Relaxed structures from a DFT study of P on Ge's site at the perfect screw dislocation in Ge (Fd-3m)

They can include metastable forms and reference structures, such as a clean host or a free molecule. Learned potentials proposed many of the starting structures, and made any amorphous part.

The defect in the dipole's cell (Ge575P, charge +1), relaxed in r2SCAN:
576
Lattice="21.2816 -19.7002 2.0054 20.7081 19.7002 -2.014 0 0 16.0607" pbc="T T T"
Ge 30.173 10.251 -1.004
Ge 27.838 9.481 -0.772
Ge 13.866 6.905 -0.66
Ge 13.872 9.363 -0.724
Ge 25.529 6.19 -0.552
Ge 16.188 10.207 -0.583
Ge 23.176 10.284 -0.566
Ge 25.488 13.589 -0.606
Ge 18.552 6.141 -0.488
Ge 20.866 6.985 -0.479
Ge 20.857 9.445 -0.522
Ge 16.188 12.668 -0.548
Ge 23.168 12.747 -0.513
Ge 18.502 13.508 -0.471
Ge 18.585 3.683 -0.344
Ge 18.477 15.966 -0.334
Ge 20.783 16.821 -0.312
Ge 20.717 19.276 -0.054
Ge 14.192 -0.474 0.049
Ge 27.836 -0.379 0.032
Ge 16.45 0.381 -0.033
Ge 40.811 0.403 0.005
Ge 5.838 0.47 0.085
Ge 30.069 0.565 0.29
Ge 25.747 -3.678 0.401
Ge 14.116 -2.938 0.373
Ge 5.715 2.919 0.374
Ge 36.077 3.627 0.4
Ge 33.761 2.761 0.525
Ge 28.055 -2.821 0.584
Ge 8.048 3.669 0.63
Ge 11.827 -6.296 0.747
Ge 11.837 -3.876 0.668
Ge 8.046 6.149 0.733
Ge 30.462 -6.969 0.87
Ge 31.346 6.96 0.879
Ge 10.36 9.421 1.01
Ge 31.354 9.425 0.952
Ge 9.473 -6.987 1.085
Ge 10.36 6.953 1.091
Ge 32.776 -6.169 1.23
Ge 28.984 6.269 1.216
Ge 12.696 10.193 1.237
Ge 32.777 -3.69 1.333
Ge 29 3.839 1.296
Ge 26.678 10.289 1.287
Ge 26.675 12.758 1.348
Ge 7.064 -2.775 1.44
Ge 12.753 2.8 1.405
Ge 15.05 6.109 1.398
Ge 17.362 9.404 1.442
Ge 24.351 9.472 1.424
Ge 15.013 13.484 1.447
Ge 15.07 3.647 1.55
Ge 22.039 6.172 1.537
Ge 17.369 6.945 1.492
Ge 24.355 7.01 1.458
Ge 19.678 10.245 1.485
Ge 19.669 12.703 1.53
Ge 21.983 13.545 1.52
Ge 4.75 -3.642 1.564
Ge 35.108 -2.937 1.589
Ge 26.701 2.904 1.594
Ge 10.756 -0.567 1.674
Ge 19.757 2.859 1.7
Ge 22.061 3.713 1.676
Ge 21.95 16.002 1.665
Ge 34.976 -0.489 1.88
P 26.651 0.472 1.909
Ge 17.542 -0.454 2.036
Ge 24.431 -0.383 1.983
Ge 2.292 0.437 1.989
Ge 12.973 0.371 1.964
Ge 19.843 0.406 1.982
Ge 37.298 0.375 1.987
Ge 6.974 -0.341 2.116
Ge 20.04 -16.842 2.275
Ge 22.346 -15.986 2.297
Ge 22.244 -3.68 2.301
Ge 17.594 -2.911 2.278
Ge 24.569 -2.846 2.346
Ge 22.321 -13.528 2.434
Ge 19.961 -6.992 2.439
Ge 22.28 -6.146 2.448
Ge 15.286 -3.756 2.383
Ge 37.257 2.823 2.356
Ge 4.544 3.738 2.388
Ge 17.66 -12.763 2.476
Ge 24.635 -12.688 2.511
Ge 17.651 -10.3 2.528
Ge 24.633 -10.228 2.544
Ge 19.971 -9.455 2.484
Ge 15.3 -6.214 2.523
Ge 15.338 -13.605 2.569
Ge 26.955 -6.929 2.62
Ge 10.626 -2.893 2.614
Ge 12.983 -9.502 2.736
Ge 26.95 -9.387 2.686
Ge 12.986 -7.049 2.742
Ge 29.314 -3.664 2.703
Ge 32.555 3.646 2.663
Ge 29.292 -6.137 2.817
Ge 9.201 3.007 2.764
Ge 32.546 6.114 2.806
Ge 30.115 0.612 2.904
Ge 9.104 0.597 3.049
Ge 30.176 10.264 3.018
Ge 33.982 -7.053 3.235
Ge 8.3 -6.13 3.163
Ge 30.205 3.015 3.227
Ge 11.549 6.116 3.171
Ge 8.316 -3.655 3.284
Ge 11.552 3.644 3.315
Ge 27.847 7.017 3.291
Ge 13.864 9.4 3.299
Ge 27.845 9.479 3.273
Ge 31.621 -2.897 3.362
Ge 13.872 6.934 3.364
Ge 16.189 10.215 3.433
Ge 23.172 10.275 3.447
Ge 25.484 13.577 3.396
Ge 18.544 6.133 3.524
Ge 25.531 6.187 3.451
Ge 20.86 6.978 3.533
Ge 20.854 9.437 3.489
Ge 16.181 12.674 3.467
Ge 23.166 12.736 3.498
Ge 18.496 13.516 3.546
Ge 36.282 -3.758 3.592
Ge 3.545 -2.838 3.633
Ge 16.262 2.819 3.617
Ge 25.532 3.72 3.607
Ge 38.589 -2.912 3.696
Ge 23.223 2.898 3.709
Ge 18.573 3.673 3.668
Ge 18.47 15.976 3.685
Ge 20.776 16.825 3.709
Ge 27.978 -0.309 3.845
Ge 38.533 -0.455 3.936
Ge 3.379 -0.394 3.986
Ge 21.024 -0.424 4.006
Ge 16.312 0.373 3.988
Ge 23.315 0.449 3.988
Ge 33.95 0.372 4.013
Ge 40.835 0.401 3.99
Ge 20.693 19.279 3.989
Ge 13.992 -0.489 4.099
Ge 5.638 0.458 4.067
Ge 23.522 -16.81 4.277
Ge 18.863 -16.028 4.318
Ge 18.764 -3.731 4.301
Ge 21.072 -2.876 4.279
Ge 31.733 -0.577 4.31
Ge 18.792 -6.189 4.439
Ge 25.741 -3.649 4.429
Ge 14.113 -2.938 4.388
Ge 5.713 2.921 4.391
Ge 36.068 3.644 4.429
Ge 18.834 -13.568 4.462
Ge 25.808 -13.505 4.521
Ge 21.15 -12.722 4.452
Ge 21.141 -10.26 4.494
Ge 23.46 -9.419 4.536
Ge 16.476 -7.029 4.517
Ge 23.452 -6.956 4.484
Ge 28.049 -2.781 4.534
Ge 14.168 -12.786 4.625
Ge 16.481 -9.488 4.552
Ge 25.774 -6.118 4.581
Ge 11.78 -3.688 4.644
Ge 33.749 2.8 4.577
Ge 28.129 -12.69 4.696
Ge 14.165 -10.331 4.693
Ge 28.129 -10.232 4.71
Ge 11.782 -6.168 4.749
Ge 7.992 3.859 4.686
Ge 8.001 6.279 4.764
Ge 30.469 -6.989 4.894
Ge 31.36 6.954 4.885
Ge 30.458 -9.449 4.966
Ge 10.365 9.429 5.028
Ge 31.358 9.421 4.962
Ge 9.467 -6.968 5.11
Ge 10.355 6.968 5.101
Ge 32.822 -6.299 5.229
Ge 29.046 6.155 5.248
Ge 32.832 -3.88 5.309
Ge 12.693 10.212 5.283
Ge 26.66 10.313 5.299
Ge 7.075 -2.817 5.42
Ge 29.046 3.677 5.358
Ge 15.049 6.093 5.411
Ge 24.348 9.463 5.434
Ge 26.659 12.77 5.367
Ge 12.763 2.762 5.452
Ge 22.033 6.173 5.55
Ge 17.369 6.938 5.508
Ge 24.352 6.999 5.469
Ge 17.362 9.401 5.456
Ge 19.681 10.243 5.498
Ge 19.673 12.703 5.541
Ge 15.015 13.485 5.472
Ge 21.991 13.548 5.531
Ge 4.756 -3.663 5.564
Ge 35.11 -2.94 5.601
Ge 26.714 2.928 5.618
Ge 15.08 3.625 5.569
Ge 9.073 0.55 5.691
Ge 19.75 2.859 5.711
Ge 22.053 3.717 5.694
Ge 21.961 16.009 5.675
Ge 35.179 -0.477 5.923
Ge 26.81 0.483 5.891
Ge 17.547 -0.456 5.995
Ge 6.857 -0.389 5.98
Ge 24.505 -0.396 6.009
Ge 19.835 0.405 5.961
Ge 37.439 0.376 6.006
Ge 12.856 0.327 6.128
Ge 2.287 0.435 6.057
Ge 20.047 -16.845 6.284
Ge 22.353 -15.996 6.308
Ge 22.244 -3.692 6.323
Ge 17.589 -2.91 6.282
Ge 22.327 -13.535 6.446
Ge 15.284 -3.759 6.4
Ge 24.555 -2.842 6.377
Ge 37.278 2.819 6.361
Ge 4.541 3.739 6.401
Ge 17.659 -12.756 6.495
Ge 24.642 -12.693 6.525
Ge 17.65 -10.296 6.545
Ge 19.969 -9.455 6.502
Ge 19.959 -6.996 6.458
Ge 15.302 -6.217 6.529
Ge 22.275 -6.152 6.467
Ge 15.339 -13.595 6.597
Ge 24.632 -10.234 6.559
Ge 26.95 -6.954 6.63
Ge 9.202 2.874 6.631
Ge 12.981 -9.495 6.72
Ge 26.958 -9.42 6.693
Ge 12.98 -7.035 6.705
Ge 29.27 -3.657 6.683
Ge 32.511 3.642 6.712
Ge 29.272 -6.132 6.819
Ge 10.628 -3.02 6.778
Ge 32.526 6.117 6.832
Ge 31.719 -0.615 6.956
Ge 30.175 10.254 7.027
Ge 10.728 -0.611 7.063
Ge 8.279 -6.127 7.188
Ge 31.624 -3.025 7.231
Ge 11.528 6.112 7.179
Ge 33.976 -7.031 7.304
Ge 8.277 -3.657 7.332
Ge 11.512 3.638 7.299
Ge 27.836 7.033 7.254
Ge 13.872 9.364 7.307
Ge 27.84 9.483 7.257
Ge 30.203 2.88 7.385
Ge 13.867 6.905 7.372
Ge 16.188 10.207 7.448
Ge 25.489 13.589 7.424
Ge 18.554 6.14 7.541
Ge 25.525 6.198 7.471
Ge 20.858 9.443 7.507
Ge 23.178 10.28 7.46
Ge 16.187 12.668 7.483
Ge 23.169 12.743 7.514
Ge 36.279 -3.759 7.605
Ge 3.567 -2.842 7.638
Ge 16.281 2.827 7.643
Ge 25.531 3.742 7.617
Ge 20.868 6.984 7.552
Ge 18.502 13.508 7.559
Ge 38.582 -2.91 7.722
Ge 23.226 2.895 7.715
Ge 18.585 3.682 7.687
Ge 18.476 15.966 7.696
Ge 20.783 16.82 7.719
Ge 33.851 0.325 7.878
Ge 38.527 -0.457 8.003
Ge 3.519 -0.393 8.008
Ge 20.98 -0.423 8.009
Ge 27.857 -0.391 8.024
Ge 16.455 0.381 7.993
Ge 23.277 0.439 7.959
Ge 40.811 0.403 8.034
Ge 20.715 19.276 7.976
Ge 14.196 -0.473 8.077
Ge 5.838 0.471 8.116
Ge 23.515 -16.807 8.303
Ge 18.874 -16.023 8.329
Ge 18.755 -3.727 8.313
Ge 21.06 -2.877 8.29
Ge 30.069 0.554 8.323
Ge 25.75 -3.668 8.443
Ge 14.117 -2.937 8.403
Ge 5.715 2.92 8.404
Ge 36.076 3.625 8.43
Ge 18.841 -13.565 8.473
Ge 25.81 -13.503 8.545
Ge 21.154 -12.722 8.462
Ge 21.143 -10.264 8.507
Ge 23.46 -9.423 8.55
Ge 16.466 -7.03 8.534
Ge 23.45 -6.964 8.499
Ge 18.781 -6.187 8.454
Ge 14.151 -12.773 8.645
Ge 16.474 -9.489 8.569
Ge 25.77 -6.13 8.593
Ge 28.065 -2.818 8.59
Ge 33.762 2.759 8.554
Ge 14.147 -10.305 8.707
Ge 11.838 -3.875 8.698
Ge 8.048 3.67 8.66
Ge 28.123 -12.666 8.763
Ge 28.126 -10.212 8.756
Ge 11.828 -6.294 8.777
Ge 8.046 6.15 8.763
Ge 30.462 -6.968 8.902
Ge 31.353 6.974 8.91
Ge 30.461 -9.436 8.982
Ge 10.358 9.427 9.044
Ge 31.36 9.435 8.983
Ge 9.474 -6.985 9.114
Ge 10.359 6.957 9.123
Ge 29 6.284 9.247
Ge 32.776 -6.168 9.261
Ge 28.988 3.865 9.326
Ge 12.696 10.195 9.268
Ge 26.678 10.291 9.317
Ge 32.778 -3.689 9.365
Ge 12.754 2.8 9.435
Ge 15.051 6.109 9.428
Ge 26.676 12.759 9.378
Ge 7.065 -2.776 9.469
Ge 17.371 6.944 9.522
Ge 24.356 7.015 9.488
Ge 17.363 9.403 9.472
Ge 24.352 9.473 9.453
Ge 19.68 10.244 9.515
Ge 15.012 13.484 9.478
Ge 21.985 13.541 9.549
Ge 4.75 -3.643 9.593
Ge 35.11 -2.938 9.619
Ge 26.711 2.923 9.62
Ge 15.072 3.647 9.58
Ge 22.041 6.171 9.568
Ge 19.669 12.702 9.56
Ge 10.76 -0.566 9.705
Ge 19.758 2.858 9.731
Ge 22.063 3.711 9.707
Ge 21.951 16 9.694
Ge 34.985 -0.49 9.909
Ge 26.631 0.461 9.943
Ge 24.376 -0.401 10.021
Ge 2.29 0.437 10.019
Ge 12.979 0.371 9.994
Ge 19.84 0.405 10.011
Ge 37.303 0.375 10.017
Ge 17.541 -0.454 10.065
Ge 6.975 -0.341 10.145
Ge 20.04 -16.842 10.305
Ge 22.346 -15.986 10.328
Ge 22.233 -3.703 10.332
Ge 17.595 -2.91 10.307
Ge 15.288 -3.755 10.413
Ge 24.537 -2.847 10.376
Ge 37.258 2.823 10.386
Ge 4.544 3.739 10.418
Ge 22.32 -13.528 10.464
Ge 17.658 -12.766 10.507
Ge 24.635 -12.688 10.541
Ge 19.965 -9.463 10.514
Ge 19.953 -7.003 10.469
Ge 22.267 -6.16 10.479
Ge 15.337 -13.607 10.599
Ge 17.648 -10.305 10.558
Ge 24.633 -10.227 10.574
Ge 15.302 -6.212 10.553
Ge 10.628 -2.892 10.645
Ge 26.949 -9.383 10.716
Ge 26.955 -6.924 10.65
Ge 29.312 -3.653 10.727
Ge 32.551 3.643 10.691
Ge 12.987 -9.495 10.766
Ge 12.989 -7.045 10.772
Ge 29.291 -6.126 10.845
Ge 9.201 3.007 10.794
Ge 32.547 6.112 10.834
Ge 30.095 0.599 10.964
Ge 30.177 10.268 11.048
Ge 9.106 0.597 11.078
Ge 8.301 -6.129 11.194
Ge 30.2 3.007 11.244
Ge 11.549 6.116 11.2
Ge 33.981 -7.052 11.267
Ge 8.317 -3.654 11.313
Ge 11.553 3.645 11.345
Ge 27.845 7.023 11.317
Ge 13.864 9.401 11.329
Ge 27.846 9.483 11.304
Ge 31.621 -2.891 11.391
Ge 13.872 6.934 11.394
Ge 25.485 13.576 11.427
Ge 25.524 6.205 11.491
Ge 20.854 9.437 11.52
Ge 16.19 10.215 11.463
Ge 23.174 10.274 11.479
Ge 16.181 12.674 11.498
Ge 23.167 12.735 11.529
Ge 36.282 -3.758 11.624
Ge 16.264 2.819 11.648
Ge 25.535 3.748 11.614
Ge 18.546 6.132 11.555
Ge 20.862 6.978 11.563
Ge 18.496 13.516 11.576
Ge 38.589 -2.912 11.727
Ge 3.546 -2.839 11.663
Ge 23.233 2.895 11.735
Ge 18.575 3.672 11.698
Ge 18.47 15.976 11.716
Ge 20.777 16.824 11.739
Ge 27.97 -0.347 11.905
Ge 38.532 -0.455 11.969
Ge 3.379 -0.395 12.016
Ge 21.002 -0.424 12.049
Ge 16.318 0.373 12.022
Ge 23.281 0.441 12.01
Ge 33.967 0.371 12.044
Ge 40.834 0.4 12.022
Ge 20.693 19.278 12.02
Ge 13.996 -0.489 12.131
Ge 5.638 0.457 12.097
Ge 23.521 -16.81 12.307
Ge 18.863 -16.029 12.349
Ge 18.762 -3.733 12.332
Ge 21.067 -2.879 12.306
Ge 31.751 -0.567 12.328
Ge 25.741 -3.646 12.448
Ge 14.115 -2.937 12.418
Ge 5.713 2.921 12.421
Ge 18.833 -13.568 12.492
Ge 21.15 -12.723 12.482
Ge 21.14 -10.262 12.524
Ge 16.475 -7.03 12.548
Ge 23.45 -6.959 12.512
Ge 18.789 -6.191 12.47
Ge 36.07 3.646 12.459
Ge 25.807 -13.504 12.551
Ge 16.48 -9.489 12.582
Ge 23.459 -9.421 12.566
Ge 25.77 -6.113 12.609
Ge 28.055 -2.779 12.571
Ge 33.752 2.799 12.6
Ge 14.168 -12.786 12.656
Ge 28.129 -12.688 12.726
Ge 14.165 -10.331 12.723
Ge 28.129 -10.23 12.739
Ge 11.781 -3.687 12.675
Ge 7.992 3.858 12.716
Ge 11.783 -6.166 12.779
Ge 8.001 6.278 12.794
Ge 30.462 -6.974 12.929
Ge 31.359 6.953 12.912
Ge 30.454 -9.439 13
Ge 31.358 9.42 12.991
Ge 9.468 -6.966 13.141
Ge 10.355 6.969 13.13
Ge 10.364 9.431 13.057
Ge 32.82 -6.296 13.261
Ge 32.83 -3.877 13.337
Ge 29.044 6.155 13.273
Ge 12.693 10.212 13.313
Ge 26.659 10.314 13.331
Ge 29.045 3.676 13.373
Ge 15.049 6.092 13.441
Ge 26.658 12.771 13.398
Ge 7.075 -2.817 13.451
Ge 12.764 2.761 13.482
Ge 17.369 6.938 13.538
Ge 24.349 7.004 13.507
Ge 17.363 9.4 13.486
Ge 24.347 9.467 13.474
Ge 19.682 10.242 13.528
Ge 15.015 13.485 13.502
Ge 4.757 -3.663 13.595
Ge 35.109 -2.94 13.634
Ge 26.711 2.927 13.623
Ge 15.08 3.625 13.599
Ge 22.032 6.175 13.581
Ge 19.674 12.703 13.571
Ge 21.991 13.548 13.561
Ge 9.073 0.55 13.719
Ge 19.751 2.86 13.743
Ge 22.053 3.718 13.712
Ge 21.962 16.008 13.705
Ge 26.806 0.484 13.927
Ge 17.546 -0.456 14.037
Ge 35.179 -0.477 13.96
Ge 6.857 -0.389 14.01
Ge 24.504 -0.399 14.019
Ge 19.833 0.405 14.006
Ge 37.439 0.375 14.041
Ge 2.287 0.434 14.087
Ge 12.856 0.326 14.158
Ge 20.047 -16.846 14.315
Ge 22.353 -15.996 14.338
Ge 22.242 -3.694 14.35
Ge 17.589 -2.91 14.314
Ge 15.284 -3.76 14.432
Ge 24.554 -2.843 14.398
Ge 37.279 2.82 14.392
Ge 4.541 3.738 14.431
Ge 22.327 -13.536 14.477
Ge 17.66 -12.756 14.526
Ge 19.969 -9.455 14.533
Ge 19.958 -6.996 14.488
Ge 22.275 -6.153 14.495
Ge 15.341 -13.594 14.627
Ge 24.642 -12.693 14.556
Ge 17.651 -10.296 14.576
Ge 24.632 -10.234 14.589
Ge 15.302 -6.218 14.56
Ge 12.981 -9.496 14.75
Ge 26.958 -9.421 14.723
Ge 12.98 -7.035 14.736
Ge 26.949 -6.954 14.655
Ge 29.265 -3.638 14.716
Ge 9.202 2.873 14.661
Ge 32.517 3.641 14.737
Ge 10.628 -3.021 14.808
Ge 29.264 -6.118 14.86
Ge 32.525 6.115 14.859
Ge 31.71 -0.619 14.969
Ge 10.727 -0.612 15.093
Ge 8.279 -6.126 15.22
Ge 11.528 6.11 15.208
Ge 33.976 -7.03 15.333
Ge 31.623 -3.026 15.262
Ge 11.512 3.636 15.328
Ge 27.836 7.029 15.28
Ge 8.277 -3.657 15.363
Ge 30.205 2.881 15.398
Ge 36.278 -3.759 15.636
Ge 25.528 3.722 15.625
Ge 3.567 -2.842 15.668
Ge 16.28 2.827 15.674
Ge 23.218 2.901 15.739
Ge 38.582 -2.911 15.753
Ge 33.839 0.327 15.91
Ge 38.528 -0.458 16.037
Ge 3.52 -0.394 16.038
Ge 23.305 0.449 15.974
Ge 20.999 -0.423 16.053
Ge 23.515 -16.808 16.333
Ge 18.756 -3.726 16.345
Ge 21.064 -2.876 16.318
Ge 18.874 -16.022 16.359
Ge 18.841 -13.565 16.504
Ge 21.155 -12.722 16.493
Ge 21.143 -10.263 16.537
Ge 23.449 -6.964 16.527
Ge 18.783 -6.185 16.484
Ge 25.81 -13.504 16.576
Ge 16.475 -9.489 16.6
Ge 23.46 -9.423 16.581
Ge 16.467 -7.029 16.566
Ge 25.771 -6.138 16.622
Ge 14.151 -12.774 16.676
Ge 14.146 -10.306 16.737
Ge 28.123 -12.667 16.793
Ge 28.126 -10.214 16.785
Ge 30.461 -9.438 17.012
